Relaxed structures from a DFT study of BCl3 adsorbed on Si(110), with one H on each top Si atom

They can include metastable forms and reference structures, such as a clean host or a free molecule. Learned potentials proposed many of the starting structures, and made any amorphous part.

A slab (BCl3H24Si60), relaxed in r2SCAN+rVV10 with the first 24 atoms held:
88
Lattice="11.531 0 0 0 10.8715 0 0 0 31" pbc="T T F"
H 0 0.874 5
H 3.844 0.874 5
H 7.687 0.874 5
H 1.922 3.203 5
H 5.766 3.203 5
H 9.609 3.203 5
H 0 6.309 5
H 3.844 6.309 5
H 7.687 6.309 5
H 1.922 8.639 5
H 5.766 8.639 5
H 9.609 8.639 5
Si 0 0 6.214
Si 3.844 0 6.214
Si 7.687 0 6.214
Si 1.922 4.077 6.214
Si 5.766 4.077 6.214
Si 9.609 4.077 6.214
Si 0 5.436 6.214
Si 3.844 5.436 6.214
Si 7.687 5.436 6.214
Si 1.922 9.513 6.214
Si 5.766 9.513 6.214
Si 9.609 9.513 6.214
Si 0 1.359 8.13
Si 3.844 1.359 8.129
Si 7.687 1.359 8.128
Si 1.922 2.717 8.129
Si 5.766 2.718 8.129
Si 9.609 2.717 8.128
Si 0 6.797 8.124
Si 3.844 6.795 8.129
Si 7.687 6.795 8.13
Si 1.922 8.155 8.129
Si 5.765 8.155 8.13
Si 9.609 8.154 8.128
Si 7.687 0.002 10.048
Si 1.922 4.075 10.049
Si 5.765 4.076 10.049
Si 9.609 4.075 10.047
Si 0 5.433 10.037
Si 3.844 5.434 10.047
Si 7.687 5.434 10.049
Si 1.922 9.515 10.048
Si 5.765 9.514 10.049
Si 9.609 9.515 10.046
Si 0.001 0.002 10.052
Si 3.844 0.003 10.05
Si 0 6.796 11.947
Si 0.001 1.357 11.977
Si 3.841 1.36 11.973
Si 7.688 1.36 11.969
Si 1.921 2.723 11.976
Si 5.765 2.718 11.97
Si 9.611 2.719 11.97
Si 3.844 6.794 11.965
Si 7.687 6.793 11.969
Si 1.923 8.153 11.965
Si 5.766 8.153 11.968
Si 9.608 8.153 11.962
Si 1.922 4.095 13.889
Si 5.767 4.086 13.88
Si 9.609 4.088 13.881
Si 3.848 5.433 13.88
Si 7.688 5.431 13.884
Si 11.529 5.433 13.855
Si 1.921 9.511 13.882
Si 5.765 9.52 13.88
Si 9.606 9.514 13.876
Si -0.001 10.854 13.886
Si 3.841 10.859 13.881
Si 7.688 10.861 13.877
H 11.52 6.358 15.031
H 3.839 0.86 15.095
H 7.691 0.862 15.092
H 11.529 0.854 15.102
H 1.91 3.221 15.101
H 5.765 3.213 15.094
H 9.62 3.209 15.09
H 3.862 6.318 15.085
H 7.689 6.305 15.096
H 1.927 8.63 15.091
H 5.767 8.646 15.093
H 9.595 8.633 15.083
Cl 1.833 5.811 17.536
B 0.174 6.334 17.618
Cl 10.424 5.157 17.704
Cl 11.331 8.033 17.66

A slab (BCl3H24Si60), relaxed in r2SCAN+rVV10 with the first 24 atoms held:
88
Lattice="11.531 0 0 0 10.8715 0 0 0 31" pbc="T T F"
H 0 0.874 5
H 3.844 0.874 5
H 7.687 0.874 5
H 1.922 3.203 5
H 5.766 3.203 5
H 9.609 3.203 5
H 0 6.309 5
H 3.844 6.309 5
H 7.687 6.309 5
H 1.922 8.639 5
H 5.766 8.639 5
H 9.609 8.639 5
Si 0 0 6.214
Si 3.844 0 6.214
Si 7.687 0 6.214
Si 1.922 4.077 6.214
Si 5.766 4.077 6.214
Si 9.609 4.077 6.214
Si 0 5.436 6.214
Si 3.844 5.436 6.214
Si 7.687 5.436 6.214
Si 1.922 9.513 6.214
Si 5.766 9.513 6.214
Si 9.609 9.513 6.214
Si 0 1.361 8.125
Si 3.844 1.359 8.128
Si 7.687 1.359 8.13
Si 1.922 2.719 8.129
Si 5.765 2.719 8.13
Si 9.609 2.718 8.129
Si 0 6.795 8.13
Si 3.844 6.795 8.129
Si 7.687 6.795 8.128
Si 1.922 8.153 8.129
Si 5.766 8.154 8.129
Si 9.609 8.152 8.127
Si 1.922 4.078 10.049
Si 5.765 4.078 10.049
Si 9.609 4.079 10.047
Si 7.687 5.437 10.048
Si 1.922 9.511 10.05
Si 5.765 9.511 10.049
Si 9.609 9.511 10.046
Si 0 10.869 10.038
Si 3.844 10.87 10.046
Si 7.687 10.87 10.049
Si 0.001 5.438 10.051
Si 3.843 5.438 10.05
Si -0.001 1.359 11.95
Si 3.844 1.358 11.964
Si 7.688 1.358 11.969
Si 1.922 2.717 11.967
Si 5.766 2.718 11.968
Si 9.609 2.718 11.964
Si 0.002 6.794 11.975
Si 3.841 6.795 11.973
Si 7.688 6.795 11.968
Si 1.921 8.159 11.978
Si 5.765 8.153 11.97
Si 9.61 8.154 11.967
Si 1.92 4.076 13.883
Si 5.765 4.084 13.88
Si 9.607 4.08 13.877
Si -0.001 5.421 13.885
Si 3.84 5.423 13.882
Si 7.688 5.426 13.877
Si 1.924 9.531 13.892
Si 5.767 9.521 13.88
Si 9.608 9.521 13.878
Si 3.85 10.869 13.878
Si 7.689 10.865 13.883
Si 11.528 10.866 13.858
H 11.515 0.915 15.037
H 3.869 0.886 15.079
H 7.691 0.866 15.097
H 1.921 3.197 15.094
H 5.768 3.21 15.093
H 9.6 3.201 15.085
H 3.84 6.296 15.096
H 7.69 6.298 15.091
H 11.53 6.293 15.1
H 5.764 8.648 15.094
H 9.615 8.637 15.083
H 1.913 8.658 15.104
Cl 1.956 0.466 17.505
B 0.242 0.749 17.627
Cl 11.166 2.376 17.732
Cl 10.673 10.272 17.685

A slab (BCl3H24Si60), relaxed in r2SCAN+rVV10 with the first 24 atoms held:
88
Lattice="11.531 0 0 0 10.8715 0 0 0 31" pbc="T T F"
H 0 0.874 5
H 3.844 0.874 5
H 7.687 0.874 5
H 1.922 3.203 5
H 5.766 3.203 5
H 9.609 3.203 5
H 0 6.309 5
H 3.844 6.309 5
H 7.687 6.309 5
H 1.922 8.639 5
H 5.766 8.639 5
H 9.609 8.639 5
Si 0 0 6.214
Si 3.844 0 6.214
Si 7.687 0 6.214
Si 1.922 4.077 6.214
Si 5.766 4.077 6.214
Si 9.609 4.077 6.214
Si 0 5.436 6.214
Si 3.844 5.436 6.214
Si 7.687 5.436 6.214
Si 1.922 9.513 6.214
Si 5.766 9.513 6.214
Si 9.609 9.513 6.214
Si 0 1.359 8.128
Si 3.843 1.359 8.129
Si 7.687 1.359 8.13
Si 1.922 2.718 8.129
Si 5.765 2.717 8.129
Si 9.609 2.717 8.128
Si 0 6.795 8.13
Si 3.844 6.795 8.129
Si 7.687 6.797 8.124
Si 1.922 8.154 8.13
Si 5.765 8.155 8.129
Si 9.609 8.154 8.128
Si 0 0.002 10.048
Si 1.922 4.075 10.049
Si 5.765 4.075 10.049
Si 9.609 4.075 10.047
Si 0 5.434 10.049
Si 3.844 5.434 10.046
Si 7.687 5.433 10.037
Si 1.922 9.514 10.049
Si 5.765 9.514 10.048
Si 9.609 9.515 10.046
Si 3.844 0.002 10.05
Si 7.686 0.002 10.052
Si 7.687 6.795 11.948
Si -0.001 1.36 11.969
Si 3.845 1.36 11.973
Si 7.686 1.357 11.977
Si 1.922 2.718 11.97
Si 5.766 2.723 11.976
Si 9.607 2.719 11.969
Si 0 6.793 11.969
Si 3.843 6.793 11.965
Si 1.921 8.153 11.968
Si 5.764 8.153 11.965
Si 9.61 8.153 11.962
Si 1.92 4.086 13.88
Si 5.764 4.095 13.889
Si 9.609 4.088 13.881
Si -0.001 5.43 13.884
Si 3.838 5.433 13.88
Si 7.689 5.432 13.856
Si 1.922 9.52 13.88
Si 5.765 9.511 13.882
Si 9.611 9.514 13.877
Si -0.001 10.861 13.877
Si 3.846 10.859 13.881
Si 7.687 10.855 13.886
H 7.697 6.356 15.032
H 3.848 0.86 15.095
H 7.688 0.854 15.102
H 11.527 0.862 15.092
H 1.922 3.213 15.094
H 5.776 3.22 15.101
H 9.599 3.208 15.089
H 3.824 6.318 15.083
H 11.529 6.304 15.096
H 1.92 8.646 15.093
H 5.76 8.63 15.091
H 9.621 8.633 15.084
Cl 5.82 5.811 17.53
B 7.488 6.303 17.621
Cl 8.747 5.103 17.705
Cl 7.892 7.996 17.672
